Relaxed point defects in Ta2Nb3 (Fmmm)

Each is one defect in a periodic cell, named by the atoms that it adds and removes. Nearby atoms may have rearranged, and its site needn't be the most stable one. Unless it was free, the lattice is the bulk crystal's, which may come from another functional.

One interstitial F atom (FNb45Ta30), relaxed in r2SCAN with the lattice free:
76
Lattice="-8.3012 7.03 0 0 -7.03 11.6753 16.6023 -14.0599 23.3506" pbc="T T T"
Nb -1.647 -0.003 2.387
Nb -3.326 2.339 2.366
Ta 1.67 -2.343 4.688
Ta -3.3 -0.003 4.692
Ta -4.963 2.338 4.688
Ta 0.005 -2.359 6.995
Ta -4.954 -0.003 6.987
Ta -1.647 -0.003 7.007
Ta -6.632 2.338 6.984
Ta -3.299 2.354 6.995
Nb 0.033 -4.691 9.306
Nb 3.358 -4.68 9.304
Nb -1.647 -2.368 9.327
Nb 1.65 -2.355 9.304
Nb -6.553 -0.003 9.277
Nb -3.273 -0.003 9.292
Nb -0.02 -0.003 9.292
Nb 5.028 -4.687 11.674
Nb -1.647 -4.632 11.674
Nb 1.739 -4.646 11.674
Nb -3.273 -2.348 11.674
Nb -0.02 -2.348 11.674
Nb -7.83 -0.003 11.674
Nb -4.827 -0.003 11.674
Nb -1.647 -0.003 11.674
Nb 0.033 -4.691 14.041
Nb 3.358 -4.68 14.043
Nb -4.943 -2.355 14.043
Nb -1.647 -2.368 14.02
Nb 1.65 -2.355 14.043
Nb 1.748 -7.032 14.07
Nb 5.028 -7.032 14.055
Nb 8.281 -7.032 14.055
Ta 6.654 -7.032 16.34
Ta -1.647 -4.712 16.348
Ta 5.003 -9.389 16.352
Ta 8.306 -9.389 16.352
Ta 0.007 -7.032 16.367
Ta 3.347 -7.032 16.36
Ta 1.67 -4.692 16.363
Ta 5.003 -4.676 16.352
Ta 3.338 -9.373 18.659
Ta 6.654 -9.353 18.675
Ta 9.971 -9.373 18.659
Ta 1.66 -7.032 18.662
Ta 5.001 -7.032 18.655
Ta 0.005 -4.676 18.67
Ta 3.338 -4.692 18.659
Nb 6.654 -11.697 21.002
Nb 9.951 -11.71 20.98
Nb 13.276 -11.721 20.981
Nb 4.975 -9.374 20.981
Nb 8.334 -9.374 20.981
Nb 3.259 -7.032 20.952
Nb 6.654 -7.032 20.961
Nb 8.281 -11.717 23.349
Nb 11.57 -11.676 23.349
Nb 3.269 -9.419 23.349
Nb 6.654 -9.433 23.349
Nb 10.04 -9.419 23.349
Nb 1.534 -7.032 23.349
Nb 4.536 -7.032 23.349
F 6.654 -7.032 23.349
Nb 11.561 -14.062 25.746
Nb 6.654 -11.697 25.696
Nb 9.951 -11.71 25.718
Nb 4.975 -9.374 25.717
Nb 8.334 -9.374 25.717
Ta 11.639 -16.403 28.039
Ta 14.956 -16.383 28.023
Ta 9.962 -14.062 28.036
Ta 8.306 -11.706 28.028
Ta 13.304 -16.419 30.346
Ta 8.308 -14.062 30.33
Ta 6.654 -11.742 30.35
Nb 11.659 -16.415 32.655
